Relaxed structures: Fd-3m Ge(100) on I4/mmm Ba2SnO4(001)

1 cell of Ge(100) on 1 of Ba2SnO4(001), with [01-1] along [010]; the film is strained by +3.6% and +3.6% in the plane and −3.2% along its normal. The learned potential PET-MAD placed the film on the substrate, for up to three pairs of terminations. DFT then relaxed up to 6 Å on each side of the interface, with the rest of the substrate held and the rest of the film rigid, and the same atoms of each slab alone.

The interface (Ba6Ge16H2O12Sn3), relaxed in r2SCAN+rVV10:
39
Lattice="4.1438 0 0 0 4.1438 0 0 0 53.76" pbc="T T F"
O 4.139 0.004 6.602
Ba 2.072 2.072 6.7
O 2.069 0.001 8.644
Sn 4.14 0.001 8.642
O 4.142 2.074 8.645
Ba 2.067 2.071 10.587
O 4.143 0.005 10.711
O 2.072 2.072 13.207
Ba 0 0 13.332
O 2.072 0 15.278
O 0 2.072 15.278
Sn 2.072 2.072 15.278
Ba 0 0 17.224
O 2.072 2.072 17.349
O 0.005 4.138 19.848
Ba 2.076 2.074 19.984
Sn 0.006 0.007 21.901
O 2.078 0.014 21.937
O 0.006 2.068 21.917
Ba 2.078 2.189 23.956
O 0.006 3.997 23.972
Ge 0.007 0.553 25.847
Ge 2.079 3.818 27.023
Ge 2.08 1.749 28.433
Ge 0.008 1.776 29.822
Ge 0.007 3.846 31.209
Ge 2.079 3.846 32.578
Ge 2.079 1.774 33.946
Ge 0.007 1.774 35.315
Ge 0.007 3.846 36.684
Ge 2.079 3.846 38.052
Ge 2.079 1.774 39.421
Ge 0.007 1.774 40.79
Ge 0.012 3.846 42.163
Ge 2.084 3.848 43.542
Ge 2.083 1.777 44.907
Ge 0.013 1.785 46.24
H 0.012 0.583 47.176
H 0.008 2.994 47.166

The strained slab of Fd-3m Ge(100) alone (Ge16H2), relaxed in r2SCAN+rVV10:
18
Lattice="4.1438 0 0 0 4.1438 0 0 0 34.56" pbc="T T F"
Ge 0.016 0.527 6.611
Ge 2.088 3.829 7.774
Ge 2.088 1.792 9.218
Ge 0.016 1.781 10.619
Ge 0.013 3.855 12.012
Ge 2.085 3.855 13.381
Ge 2.085 1.783 14.75
Ge 0.013 1.783 16.118
Ge 0.013 3.855 17.487
Ge 2.085 3.855 18.856
Ge 2.085 1.783 20.224
Ge 0.013 1.783 21.593
Ge 0.018 3.855 22.966
Ge 2.09 3.857 24.345
Ge 2.089 1.785 25.711
Ge 0.018 1.793 27.043
H 0.018 0.592 27.98
H 0.014 3.002 27.97
